Relaxed point defects in Lu2SiO5 (C2/c)

Each is one defect in a periodic cell, named by the atoms that it adds and removes. Nearby atoms may have rearranged, and its site needn't be the most stable one. Unless it was free, the lattice is the bulk crystal's, which may come from another functional.

Nb in place of one Lu atom (Lu23NbO60Si12, atomic moments summing to 1.8 μB), loosely relaxed in r2SCAN:
96
Lattice="-5.4506 0 8.651 -7.128 9.9612 -0.0065 -7.128 -9.9612 -0.0065" pbc="T T T"
Lu -7.84 -8.366 0.29
Lu -7.816 -1.699 0.286
Lu -7.835 4.945 0.285
O -10.422 0.518 0.528
O -3.221 -2.843 0.551
O -3.226 3.822 0.55
O -7.945 -3.969 0.871
O -7.945 2.674 0.873
O -7.937 9.307 0.883
O -6.601 -6.71 1.172
O -6.608 -0.027 1.202
O -6.605 6.592 1.184
Lu -10.038 -4.104 1.39
Lu -2.903 -0.804 1.415
Lu -10.037 2.517 1.391
O -5.223 -4.317 1.516
O -9.787 -1.889 1.474
O -12.338 -1.024 1.538
O -2.672 1.407 1.464
O -5.21 2.333 1.521
O -9.809 4.719 1.506
Si -10.787 -0.599 1.655
Si -3.647 2.713 1.666
Si -10.79 6.029 1.665
Si -13.329 2.706 2.646
Si -6.199 -0.604 2.665
Si -6.201 6.024 2.651
O -11.768 -4.325 2.784
O -7.181 -1.917 2.797
O -4.636 -0.98 2.814
O -14.317 1.404 2.818
O -11.769 2.317 2.788
O -7.187 4.714 2.79
Lu -6.958 -4.133 2.908
Lu -14.092 -0.82 2.909
Lu -6.956 2.492 2.899
O -10.375 -6.713 3.141
O -10.356 -0.028 3.114
O -10.39 6.582 3.139
O -9.052 -3.938 3.417
O -9.047 2.672 3.429
O -9.049 9.324 3.447
O -13.756 -2.855 3.777
O -6.635 0.473 3.803
O -13.744 3.807 3.763
Lu -9.142 -1.684 4.033
Lu -9.143 4.926 4.023
Lu -9.122 -8.318 4.086
Lu -10.56 -4.927 4.595
Lu -10.574 1.706 4.609
Lu -10.557 8.326 4.627
O -5.92 2.852 4.846
O -5.945 -3.783 4.865
O -13.098 -0.467 4.871
O -10.646 -9.312 5.248
O -10.668 -2.67 5.203
O -10.671 3.958 5.204
O -9.219 -6.5 5.427
O -9.34 0.054 5.503
O -9.289 6.649 5.482
Lu -12.755 -2.501 5.737
Lu -5.613 0.831 5.749
Lu -12.761 4.146 5.737
O -7.946 -2.328 5.846
O -5.41 -1.383 5.835
O -7.934 4.281 5.845
O -12.527 -4.723 5.855
O -15.095 0.963 5.926
O -12.557 1.924 5.854
Si -13.497 -6.044 5.981
Si -6.38 -2.697 5.995
Si -13.52 0.6 6.022
Si -8.906 -6.032 6.945
Si -16.051 -2.711 6.94
O -17.082 -1.432 7
Si -8.925 0.606 6.976
O -9.914 -4.744 7.132
O -14.497 -2.319 7.123
O -7.356 0.973 7.12
O -9.898 1.924 7.131
O -14.484 4.33 7.142
Lu -9.675 -2.518 7.241
Lu -9.677 4.142 7.233
Nb -16.847 0.775 7.252
O -13.083 -6.64 7.439
O -13.062 0.025 7.469
O -13.096 6.692 7.454
O -11.729 -9.371 7.789
O -11.761 -2.695 7.764
O -11.76 3.967 7.765
O -16.468 2.801 8.027
O -16.518 -3.766 8.087
O -9.365 -0.482 8.099
Lu -11.874 -4.957 8.35
Lu -11.86 1.705 8.358
Lu -11.846 8.322 8.361

Nb in place of one Lu atom (Lu23NbO60Si12, charge -2, atomic moments summing to 1.7 μB), loosely relaxed in r2SCAN:
96
Lattice="-5.4506 0 8.651 -7.128 9.9612 -0.0065 -7.128 -9.9612 -0.0065" pbc="T T T"
Lu -7.839 -8.367 0.283
Lu -7.982 -1.512 0.3
Lu -7.895 4.944 0.289
O -9.505 0.3 0.389
O -3.228 -2.888 0.55
O -3.227 3.829 0.561
O -8.001 -3.914 0.902
O -7.896 2.745 0.907
O -7.943 9.309 0.911
O -6.703 -6.661 1.198
O -6.585 0.014 1.208
O -6.666 6.54 1.218
Si -10.874 -0.51 1.345
Lu -10.078 -4.078 1.415
Lu -2.906 -0.828 1.411
O -2.693 1.381 1.403
Lu -9.974 2.277 1.418
O -5.257 -4.31 1.545
O -9.881 -1.915 1.545
O -5.195 2.356 1.535
O -9.834 4.664 1.536
Si -3.62 2.703 1.67
Si -10.807 5.983 1.671
O -12.364 -1.242 1.773
Si -6.209 -0.572 2.678
Si -13.377 2.77 2.66
Si -6.233 6.035 2.702
O -11.807 -4.359 2.822
O -7.254 -1.837 2.83
O -4.658 -1.008 2.789
O -10.366 0.203 2.846
O -14.314 1.426 2.849
O -11.798 2.484 2.793
Lu -7.009 -4.066 2.921
Lu -14.104 -0.807 2.947
Lu -6.929 2.534 2.928
O -7.203 4.722 2.883
O -10.324 -6.752 3.15
O -10.402 6.57 3.133
O -9.101 -3.938 3.441
O -9.02 2.665 3.466
O -9.087 9.33 3.453
O -13.79 -2.848 3.832
O -6.577 0.539 3.801
O -13.831 3.857 3.785
Lu -9.288 -1.625 3.918
Lu -9.172 4.901 3.998
Lu -9.114 -8.355 4.217
Lu -10.626 1.73 4.546
Lu -10.593 -4.957 4.615
Lu -10.586 8.326 4.636
O -13.037 -0.422 4.82
O -5.966 -3.757 4.872
O -5.846 2.907 4.856
O -10.695 -2.671 5.201
O -10.686 3.955 5.212
O -10.612 -9.342 5.314
O -9.392 0.082 5.438
O -9.309 -6.543 5.519
O -9.295 6.597 5.458
O -5.473 -1.337 5.709
Lu -12.777 4.187 5.735
Lu -12.755 -2.438 5.795
O -7.994 -2.32 5.816
Lu -5.538 0.855 5.772
O -12.569 1.984 5.811
O -12.554 -4.677 5.898
O -7.939 4.249 5.851
Si -13.492 -6.024 5.994
Si -6.414 -2.641 5.983
Si -13.455 0.619 5.999
O -15.038 0.924 6.006
Si -16.081 -2.749 6.91
O -17.158 -1.518 6.927
Si -8.935 0.596 6.926
Si -8.936 -6.081 7.028
O -14.551 -2.28 7.104
O -7.37 0.984 7.069
O -14.514 4.353 7.128
O -9.943 -4.783 7.223
Lu -9.7 -2.546 7.235
O -9.911 1.905 7.154
Lu -9.684 4.117 7.232
O -12.814 -0.028 7.342
O -13.092 6.779 7.449
O -13.084 -6.624 7.45
Nb -16.715 0.568 7.601
O -11.771 -9.386 7.81
O -11.793 -2.66 7.798
O -11.776 3.999 7.761
O -9.326 -0.518 8.046
O -16.518 -3.794 8.077
O -16.389 2.742 8.125
Lu -11.94 -4.89 8.385
Lu -11.859 1.72 8.382
Lu -11.765 8.35 8.488

Nb in place of one Lu atom (Lu23NbO60Si12, charge -4, atomic moments summing to 1.7 μB), loosely relaxed in r2SCAN:
96
Lattice="-5.4506 0 8.651 -7.128 9.9612 -0.0065 -7.128 -9.9612 -0.0065" pbc="T T T"
O -8.854 0.795 0.057
Lu -7.749 -8.379 0.247
Lu -8.156 -1.377 0.173
Lu -7.953 5.023 0.279
O -3.168 -2.929 0.564
O -3.311 3.86 0.568
O -8.044 -3.981 0.944
O -7.889 9.325 0.859
O -6.57 -0.105 1.13
O -7.834 2.963 1.057
O -6.608 -6.66 1.164
O -6.755 6.556 1.315
Lu -2.87 -0.822 1.374
Si -10.919 -0.541 1.446
O -2.678 1.408 1.412
Lu -9.919 2.222 1.433
O -5.264 -4.28 1.547
Lu -10.108 -4.049 1.451
O -5.236 2.31 1.524
O -9.852 4.647 1.587
O -9.807 -1.885 1.693
Si -3.671 2.697 1.652
Si -10.81 5.971 1.694
O -12.353 -1.311 1.815
Si -6.196 -0.611 2.625
Si -13.356 2.749 2.632
O -4.65 -1.076 2.688
O -14.345 1.434 2.748
O -11.794 2.44 2.844
Si -6.274 6.09 2.799
O -11.839 -4.305 2.869
Lu -7.03 -4.077 2.92
O -7.21 -1.869 2.934
Lu -14.106 -0.784 2.915
O -10.279 0.151 2.918
Lu -6.897 2.601 2.994
O -10.381 -6.71 3.124
O -7.202 4.786 3.114
O -10.432 6.537 3.165
O -9.066 9.245 3.376
O -9.105 -3.971 3.485
O -9.004 2.63 3.537
O -6.556 0.545 3.714
O -13.843 3.822 3.761
O -13.785 -2.754 3.906
Lu -9.229 -1.624 3.966
Lu -9.227 4.857 4.048
Lu -9.164 -8.367 4.141
Lu -10.616 -4.96 4.645
O -12.829 -0.27 4.598
Lu -10.636 1.677 4.576
Lu -10.604 8.341 4.576
O -6 -3.796 4.896
O -3.667 0.596 4.887
O -5.859 2.922 4.935
O -10.66 -2.68 5.237
O -10.738 3.895 5.233
O -9.344 -6.598 5.531
O -9.371 0.073 5.488
O -9.443 6.509 5.532
O -5.486 -1.358 5.644
Lu -5.54 0.83 5.741
Lu -12.817 4.16 5.733
Lu -12.698 -2.334 5.815
O -15.01 0.808 5.759
O -12.582 -4.647 5.913
O -7.988 -2.344 5.88
Si -13.427 0.573 5.856
O -7.99 4.248 5.924
Si -13.534 -5.985 6.041
Si -6.403 -2.652 5.994
O -12.603 1.976 5.963
O -17.097 -1.416 6.811
Si -16.137 -2.739 6.918
Si -8.965 -6.118 7.039
O -14.555 -2.46 7.036
O -12.745 -0.324 7.042
Si -8.959 0.622 6.975
O -7.393 1.021 7.097
O -14.561 4.394 7.105
O -9.978 -4.817 7.207
O -9.984 1.891 7.192
Lu -9.716 -2.569 7.277
Lu -9.78 4.132 7.27
O -13.13 -6.569 7.501
O -13.029 6.819 7.459
O -11.712 -9.388 7.706
O -11.8 -2.685 7.834
O -11.863 4.041 7.75
Nb -16.377 0.47 7.878
O -16.647 -3.695 8.147
O -9.309 -0.542 8.059
O -16.347 2.732 8.161
Lu -11.973 -4.857 8.391
Lu -12.159 1.679 8.413
Lu -11.65 8.387 8.464

Nb in place of one Lu atom (Lu23NbO60Si12, charge -3, atomic moments summing to 0.9 μB), loosely relaxed in r2SCAN:
96
Lattice="-5.4506 0 8.651 -7.128 9.9612 -0.0065 -7.128 -9.9612 -0.0065" pbc="T T T"
Lu -7.778 -8.389 0.282
Lu -8.016 -1.472 0.308
Lu -7.908 4.931 0.294
O -9.365 0.333 0.388
O -3.214 -2.887 0.553
O -3.251 3.862 0.556
O -8.018 -3.933 0.906
O -7.887 2.76 0.915
O -7.902 9.306 0.896
O -6.686 -6.656 1.209
O -6.575 0.012 1.195
O -6.684 6.518 1.236
Lu -10.094 -4.045 1.431
Lu -2.879 -0.817 1.398
Si -10.93 -0.514 1.374
O -2.664 1.405 1.383
Lu -10.005 2.205 1.411
O -5.256 -4.301 1.54
O -5.181 2.351 1.534
O -9.83 4.665 1.545
O -9.861 -1.896 1.608
Si -3.607 2.717 1.66
Si -10.802 5.982 1.673
O -12.368 -1.311 1.849
O -4.652 -1.031 2.735
Si -6.198 -0.581 2.659
Si -13.374 2.768 2.673
Si -6.246 6.031 2.724
O -11.815 -4.353 2.842
O -7.245 -1.842 2.833
O -14.311 1.421 2.84
O -11.799 2.506 2.845
Lu -7.016 -4.069 2.917
O -10.365 0.178 2.9
Lu -6.935 2.527 2.921
O -7.201 4.712 2.919
Lu -14.104 -0.812 2.952
O -10.303 -6.731 3.136
O -10.409 6.551 3.143
O -9.072 9.299 3.421
O -9.1 -3.938 3.452
O -9.015 2.649 3.487
O -6.571 0.53 3.782
O -13.861 3.849 3.794
O -13.81 -2.855 3.854
Lu -9.286 -1.611 3.919
Lu -9.176 4.881 4.003
Lu -9.125 -8.356 4.224
Lu -10.59 -4.949 4.622
Lu -10.619 1.718 4.558
Lu -10.6 8.331 4.599
O -13.046 -0.417 4.81
O -5.978 -3.773 4.866
O -5.86 2.898 4.865
O -10.699 -9.35 5.11
O -10.697 -2.663 5.21
O -10.694 3.948 5.221
O -9.329 -6.554 5.53
O -9.371 0.086 5.461
O -9.32 6.553 5.478
O -5.495 -1.345 5.65
Lu -12.782 4.184 5.734
Lu -12.754 -2.425 5.808
O -7.992 -2.341 5.844
Lu -5.537 0.837 5.761
O -12.591 1.984 5.828
O -12.557 -4.679 5.9
O -7.939 4.241 5.878
Si -13.492 -6.031 6.006
Si -6.406 -2.65 5.981
Si -13.47 0.611 5.999
O -15.058 0.894 6.015
O -17.168 -1.482 6.826
Si -16.108 -2.721 6.9
Si -8.927 0.613 6.946
Si -8.943 -6.083 7.036
O -14.565 -2.29 7.1
O -7.36 0.984 7.096
O -14.52 4.362 7.119
O -9.946 -4.776 7.217
Lu -9.707 -2.536 7.24
O -9.906 1.923 7.163
Lu -9.702 4.157 7.235
O -12.781 -0.058 7.309
O -13.043 6.777 7.436
O -13.068 -6.626 7.46
O -11.723 -9.401 7.782
O -11.797 -2.67 7.802
Nb -16.677 0.516 7.778
O -11.786 3.999 7.758
O -16.581 -3.722 8.102
O -9.329 -0.508 8.057
O -16.386 2.766 8.148
Lu -11.943 -4.882 8.388
Lu -11.874 1.718 8.386
Lu -11.672 8.323 8.517

Nb in place of one Lu atom (Lu23NbO60Si12, charge -1, atomic moments summing to 2.6 μB), loosely relaxed in r2SCAN:
96
Lattice="-5.4506 0 8.651 -7.128 9.9612 -0.0065 -7.128 -9.9612 -0.0065" pbc="T T T"
Lu -7.838 -8.321 0.303
Lu -7.838 -1.703 0.28
Lu -7.827 4.945 0.288
O -10.336 0.468 0.533
O -3.288 3.852 0.536
O -3.198 -2.817 0.555
O -7.95 -3.954 0.872
O -7.937 2.679 0.877
O -7.951 9.306 0.901
O -6.562 -6.627 1.151
O -6.632 -0.036 1.204
O -2.751 1.41 1.18
O -6.581 6.581 1.172
Lu -10.038 -4.14 1.411
Lu -2.918 -0.749 1.426
Lu -10.022 2.499 1.405
O -5.214 -4.264 1.506
O -9.805 -1.923 1.517
O -12.344 -0.987 1.536
O -5.23 2.325 1.534
O -9.804 4.732 1.517
Si -3.649 2.69 1.63
Si -10.78 -0.608 1.666
Si -10.776 6.055 1.665
Si -13.307 2.739 2.608
Si -6.223 -0.608 2.668
O -14.29 1.439 2.668
Si -6.205 6.039 2.655
O -11.776 -4.328 2.808
O -7.201 -1.921 2.809
O -4.666 -1.004 2.81
O -11.754 2.316 2.773
O -7.195 4.731 2.803
Lu -6.951 -4.136 2.9
Lu -14.107 -0.748 2.925
Lu -6.95 2.504 2.912
O -10.334 -6.745 3.085
O -10.356 -0.038 3.129
O -10.392 6.59 3.149
O -9.04 -3.978 3.435
O -9.043 2.678 3.442
O -9.06 9.274 3.433
O -13.681 3.829 3.747
O -13.766 -2.828 3.766
O -6.659 0.473 3.798
Lu -9.152 -1.704 4.037
Lu -9.159 4.946 4.033
Nb -9.085 -8.413 4.152
Lu -10.55 -5.007 4.578
Lu -10.579 1.696 4.61
Lu -10.58 8.357 4.624
O -12.958 -0.458 4.834
O -5.954 -3.782 4.874
O -5.938 2.858 4.86
O -10.656 -2.704 5.202
O -10.68 3.964 5.196
O -10.713 -9.341 5.278
O -9.305 -6.569 5.521
O -9.35 0.041 5.505
O -9.338 6.689 5.51
Lu -12.732 -2.505 5.721
Lu -12.765 4.142 5.732
O -12.513 -4.722 5.838
Lu -5.637 0.821 5.756
O -7.937 4.325 5.839
O -7.95 -2.328 5.857
O -5.415 -1.394 5.86
O -15.045 0.749 5.929
O -12.566 1.934 5.853
Si -13.505 -6.024 5.984
Si -6.387 -2.705 6.009
Si -13.454 0.56 6.003
Si -8.919 -6.018 6.992
Si -16.055 -2.695 6.968
Si -8.939 0.608 6.98
O -14.489 -2.314 7.104
O -17.051 -1.405 7.137
O -7.375 0.972 7.108
O -9.917 1.929 7.1
O -14.487 4.332 7.138
O -9.906 -4.719 7.154
Lu -9.681 -2.505 7.245
Lu -16.823 0.823 7.21
Lu -9.682 4.153 7.226
O -12.974 -0.008 7.448
O -13.112 -6.593 7.453
O -13.108 6.689 7.469
O -11.783 -9.329 7.8
O -11.769 -2.687 7.761
O -11.762 3.968 7.763
O -16.474 -3.783 8.096
O -9.413 -0.48 8.09
O -16.472 2.845 8.104
Lu -11.87 -4.927 8.346
Lu -11.848 1.7 8.366
Lu -11.879 8.355 8.376

Nb in place of one Lu atom (Lu23NbO60Si12, charge +1, atomic moments summing to 0.9 μB), loosely relaxed in r2SCAN:
96
Lattice="-5.4506 0 8.651 -7.128 9.9612 -0.0065 -7.128 -9.9612 -0.0065" pbc="T T T"
Lu -7.882 -8.311 0.305
Lu -7.794 -1.719 0.29
Lu -7.851 4.918 0.297
O -10.422 0.48 0.449
O -3.199 -2.852 0.545
O -3.209 3.812 0.549
O -7.904 9.347 0.835
O -7.938 -3.969 0.875
O -7.957 2.649 0.875
O -6.602 -6.7 1.177
O -6.579 -0.037 1.187
O -6.621 6.598 1.185
Lu -10.028 -4.108 1.389
Lu -2.888 -0.814 1.398
Lu -10.035 2.495 1.407
O -5.223 -4.301 1.517
O -9.784 -1.895 1.462
O -12.34 -1.01 1.52
O -2.679 1.404 1.471
O -5.22 2.34 1.511
O -9.837 4.69 1.487
Si -10.782 -0.613 1.629
Si -3.658 2.713 1.665
Si -10.785 6.022 1.657
Si -6.182 -0.608 2.651
Si -13.336 2.714 2.653
Si -6.206 6.026 2.652
O -11.773 -4.324 2.775
O -7.172 -1.911 2.79
O -4.619 -0.982 2.814
O -14.338 1.418 2.824
O -11.78 2.307 2.787
O -7.198 4.719 2.779
Lu -6.954 -4.128 2.911
Lu -14.089 -0.805 2.908
Lu -6.964 2.5 2.892
O -10.392 -6.723 3.144
O -10.33 0.006 3.059
O -10.363 6.581 3.127
O -9.05 -3.936 3.416
O -9.057 2.678 3.431
O -9.053 9.335 3.445
O -13.758 -2.845 3.772
O -6.615 0.472 3.791
O -13.742 3.815 3.773
Lu -9.135 -1.676 4.023
Lu -9.145 4.926 4.036
Lu -9.133 -8.319 4.079
Lu -10.562 -4.926 4.587
Lu -10.585 1.713 4.616
Lu -10.555 8.311 4.61
O -5.911 -3.762 4.862
O -13.149 -0.459 4.88
O -5.95 2.852 4.851
O -10.656 -2.664 5.195
O -10.674 3.951 5.21
O -10.641 -9.298 5.312
O -9.233 -6.521 5.418
O -9.323 0.065 5.482
O -9.328 6.678 5.507
Lu -12.745 -2.501 5.735
Lu -5.648 0.839 5.72
Lu -12.76 4.15 5.747
O -12.519 -4.722 5.843
O -7.922 -2.309 5.833
O -5.37 -1.38 5.913
O -12.597 1.922 5.865
O -7.939 4.316 5.856
Si -13.505 -6.028 5.984
Si -6.364 -2.696 6.002
Si -13.554 0.596 6.048
O -15.152 0.932 6
Si -8.911 -6.058 6.932
Si -16.038 -2.707 6.961
Si -8.917 0.604 6.962
O -9.903 -4.769 7.149
O -14.478 -2.355 7.129
O -17.003 -1.363 7.069
O -7.342 0.972 7.118
O -9.894 1.918 7.123
Lu -9.657 -2.536 7.229
Lu -9.686 4.142 7.242
O -14.49 4.276 7.153
Nb -16.897 0.765 7.283
O -13.093 -6.624 7.443
O -13.08 0.012 7.483
O -13.109 6.658 7.457
O -11.636 -9.239 7.786
O -11.742 -2.698 7.757
O -11.765 3.961 7.775
O -16.498 2.729 7.981
O -16.549 -3.75 8.099
O -9.343 -0.493 8.083
Lu -11.874 -4.944 8.349
Lu -11.865 1.698 8.348
Lu -11.852 8.259 8.374

Nb in place of one Lu atom (Lu47NbO120Si24, charge +2), relaxed in r2SCAN:
192
Lattice="1.6774 9.9612 8.6575 -1.6774 9.9612 -8.6575 -14.256 0 -0.0131" pbc="T T T"
O -12.031 10.416 -8.114
O -2.507 9.312 -7.757
O -8.318 9.954 -7.459
Lu -4.593 9.166 -7.286
O -14.042 8.967 -7.119
O -4.335 11.382 -7.14
Si -12.479 9.344 -6.977
Si -7.892 9.362 -6.011
Si -15.001 12.658 -5.995
O -8.872 8.058 -5.862
O -6.327 8.969 -5.873
O -1.734 11.35 -5.799
O -13.444 12.275 -5.845
Lu -8.641 12.467 -5.775
Lu -1.538 9.116 -5.735
O -4.883 6.559 -5.551
O -12.083 9.909 -5.503
O -4.951 13.221 -5.519
O -10.714 5.997 -5.208
O -3.655 9.371 -5.17
O -10.714 12.614 -5.212
O -1.221 7.082 -4.855
O -1.188 13.745 -4.859
O -8.273 10.44 -4.849
Lu -3.652 11.634 -4.66
Lu -10.83 8.259 -4.631
Lu -5.147 8.243 -4.123
Lu -5.119 15.014 -4.083
Lu -12.231 5.005 -4.044
Lu -12.237 11.658 -4.034
O -7.53 6.244 -3.825
O -7.592 12.819 -3.82
O -14.886 9.466 -3.747
O -12.335 7.283 -3.451
O -5.208 3.979 -3.446
O -12.346 13.896 -3.444
O -3.781 13.405 -3.253
O -10.977 10.005 -3.152
O -5.142 10.735 -3.234
O -3.908 6.732 -3.114
Lu -7.298 4.176 -2.917
Lu -14.416 7.43 -2.921
Lu -7.354 10.824 -2.921
Lu -14.423 14.095 -2.914
O -2.482 4.352 -2.78
O -14.185 5.225 -2.805
O -9.564 7.661 -2.822
O -14.271 11.86 -2.796
O -9.601 14.253 -2.804
O -7.063 15.211 -2.795
Si -8.006 7.286 -2.668
O -6.998 8.609 -2.739
Si -8.036 13.892 -2.676
Si -0.925 3.927 -2.647
Si -0.976 10.548 -2.583
O -2.589 10.913 -2.629
Si -10.603 3.913 -1.686
Si -3.451 7.283 -1.658
Si -10.586 10.555 -1.677
Si -3.457 13.867 -1.742
Si -10.61 17.201 -1.671
O -11.579 5.227 -1.557
O -4.456 1.936 -1.544
O -9.046 4.316 -1.545
O -1.889 7.593 -1.498
O -4.365 8.687 -1.496
O -9.008 10.929 -1.517
O -11.564 11.868 -1.53
O -1.911 14.203 -1.486
O -4.455 15.137 -1.483
O -9.048 17.594 -1.536
Lu -4.245 4.157 -1.409
Lu -11.323 7.434 -1.435
Nb -4.301 10.748 -1.431
Lu -11.347 14.099 -1.418
Lu -4.222 17.397 -1.425
O -0.519 3.347 -1.184
O -7.613 6.661 -1.217
O -7.601 13.268 -1.23
O -0.532 16.62 -1.19
O -0.527 9.983 -1.137
O -6.321 3.977 -0.886
O -13.404 7.258 -0.9
O -13.434 13.905 -0.88
O -6.31 17.248 -0.883
O -6.114 10.694 -0.819
O -3.934 12.625 -0.736
O -11.01 9.468 -0.55
O -11.039 2.841 -0.547
O -4.01 6.257 -0.531
O -11.043 16.125 -0.532
Lu -6.429 1.716 -0.313
Lu -13.521 4.995 -0.301
Lu -13.523 11.65 -0.292
Lu -6.451 15.007 -0.301
Lu -13.552 18.295 -0.297
Lu -6.383 8.232 -0.24
Lu -0.7 1.616 0.275
Lu -7.87 4.921 0.286
Lu -0.627 8.224 0.311
Lu -7.875 11.616 0.338
Lu -0.695 14.886 0.3
Lu -7.859 18.233 0.282
O -3.36 10.418 0.392
O -3.223 3.825 0.537
O -10.303 7.082 0.529
O -10.298 13.735 0.526
O -3.205 17.073 0.53
O -7.876 9.349 0.822
O -7.952 2.687 0.868
O -0.797 5.974 0.873
O -0.823 12.59 0.884
O -7.956 15.974 0.882
O -13.73 3.25 1.19
O -6.653 6.593 1.204
O -13.69 9.917 1.182
O -6.6 13.254 1.172
O -13.741 16.565 1.184
Lu -10.039 2.486 1.415
Lu -2.886 5.851 1.388
Lu -9.998 9.112 1.405
Lu -2.885 12.435 1.425
O -2.72 14.629 1.445
Lu -10.041 15.785 1.423
O -5.213 2.327 1.497
O -9.801 4.699 1.545
O -12.332 5.645 1.516
O -2.633 8.067 1.451
O -9.79 11.348 1.513
O -12.33 12.3 1.52
O -5.226 15.63 1.513
O -9.811 17.998 1.542
O -5.187 8.914 1.553
Si -3.637 9.34 1.617
Si -3.654 15.968 1.633
Si -3.658 2.723 1.651
Si -10.77 6.019 1.671
Si -10.767 12.67 1.662
Si -13.3 9.34 2.649
Si -13.339 15.98 2.646
Si -6.212 6.026 2.668
Si -6.206 12.694 2.651
O -7.185 4.714 2.817
O -4.643 5.654 2.769
O -0.034 8.03 2.783
O -11.738 8.962 2.79
O -7.193 11.38 2.77
O -4.648 12.294 2.788
O -0.07 14.664 2.767
O -11.781 15.597 2.808
Lu 0.18 5.807 2.913
Lu -6.937 9.154 2.925
Lu 0.18 12.441 2.914
Lu -6.96 15.809 2.906
O -3.132 10.022 2.998
O -10.363 6.596 3.135
O -10.359 13.235 3.128
O -1.922 6.03 3.409
O -9.016 9.298 3.42
O -1.923 12.668 3.43
O -6.625 7.119 3.795
O 0.495 10.41 3.795
O -6.631 13.781 3.781
Lu -9.153 4.923 4.039
Lu -1.984 8.29 4.029
Lu -9.146 11.571 4.037
Lu -1.985 14.887 4.05
Lu -10.55 8.331 4.617
Lu -3.447 11.691 4.617
O -5.881 9.523 4.838
O -13.071 6.156 4.858
O -13.095 12.803 4.861
O -3.523 7.292 5.196
O -10.659 10.587 5.197
O -9.34 6.653 5.525
O -2.22 10.024 5.484
O -9.331 13.294 5.509
Lu -5.615 7.483 5.75
Lu -12.744 10.768 5.735
O -0.805 7.638 5.841
O -7.927 10.927 5.832
O -12.513 8.549 5.853
O -5.401 11.913 5.856
Si 0.757 7.243 6
Si -6.358 10.583 5.982
Si -1.808 10.577 6.961
O -9.913 8.55 7.124
O -0.243 10.938 7.123
Lu -9.67 10.766 7.231
O -5.95 9.993 7.441
O -11.76 10.589 7.766
O -2.255 9.483 8.083

Nb in place of one Lu atom (Lu23NbO60Si12, charge +2), relaxed in HSE06:
96
Lattice="-5.4506 0 8.651 -7.128 9.9612 -0.0065 -7.128 -9.9612 -0.0065" pbc="T T T"
Lu -7.867 -8.301 0.319
Lu -7.781 -1.72 0.295
Lu -7.861 4.902 0.294
O -10.528 0.449 0.396
O -3.189 -2.86 0.551
O -3.208 3.824 0.551
O -7.895 9.357 0.84
O -7.938 -3.96 0.882
O -7.964 2.642 0.881
O -6.585 -6.706 1.177
O -6.583 -0.025 1.192
O -6.645 6.581 1.195
Lu -10.033 -4.095 1.391
O -9.787 -1.882 1.446
Lu -2.894 -0.807 1.363
Lu -10.035 2.467 1.419
O -9.863 4.659 1.448
O -5.227 -4.29 1.517
O -2.663 1.425 1.497
O -5.216 2.341 1.5
O -12.353 -1.041 1.563
Si -10.804 -0.625 1.622
Si -10.786 6.001 1.641
Si -3.664 2.726 1.655
Si -6.183 -0.605 2.643
Si -13.327 2.727 2.657
Si -6.219 6.02 2.66
O -11.785 -4.315 2.777
O -7.179 -1.896 2.788
O -4.623 -0.996 2.784
O -14.33 1.427 2.827
O -11.779 2.321 2.797
O -7.202 4.711 2.789
Lu -6.956 -4.113 2.915
Lu -14.107 -0.817 2.928
Lu -6.958 2.496 2.89
O -10.312 0.039 3.014
O -10.413 -6.721 3.139
O -10.346 6.544 3.114
O -9.058 -3.924 3.409
O -9.058 2.69 3.42
O -9.092 9.364 3.448
O -13.779 -2.855 3.776
O -6.575 0.47 3.796
O -13.751 3.824 3.768
Lu -9.12 -8.293 4.009
Lu -9.135 -1.669 4.022
Lu -9.132 4.913 4.057
Lu -10.586 8.243 4.53
Lu -10.567 -4.923 4.573
Lu -10.578 1.726 4.616
O -5.876 -3.734 4.855
O -13.188 -0.467 4.903
O -5.968 2.843 4.864
O -10.646 -2.669 5.204
O -10.665 3.949 5.225
O -10.582 -9.224 5.427
O -9.232 -6.535 5.39
O -9.305 0.084 5.464
O -9.358 6.736 5.542
Lu -12.741 -2.513 5.733
Lu -5.672 0.844 5.731
Lu -12.754 4.163 5.739
O -7.896 -2.29 5.828
O -12.513 -4.734 5.851
O -5.321 -1.375 5.929
O -12.615 1.919 5.854
O -7.933 4.337 5.879
Si -13.505 -6.03 5.992
Si -6.342 -2.682 5.999
O -15.18 0.93 6.017
Si -13.563 0.6 6.059
Si -8.908 -6.084 6.899
Si -16.029 -2.68 6.99
Si -8.914 0.601 6.951
O -14.47 -2.359 7.137
O -7.334 0.955 7.128
O -9.886 1.913 7.122
O -14.497 4.237 7.146
O -9.9 -4.815 7.161
Lu -9.645 -2.559 7.229
O -16.939 -1.279 7.174
Nb -16.882 0.762 7.217
Lu -9.694 4.147 7.258
O -13.084 -6.644 7.44
O -13.105 6.656 7.447
O -13.114 0.033 7.499
O -11.555 -9.23 7.816
O -11.736 -2.703 7.75
O -11.776 3.951 7.77
O -16.502 2.629 7.887
O -16.578 -3.716 8.106
O -9.341 -0.503 8.059
Lu -11.867 1.699 8.347
Lu -11.884 -4.94 8.354
Lu -11.853 8.226 8.416
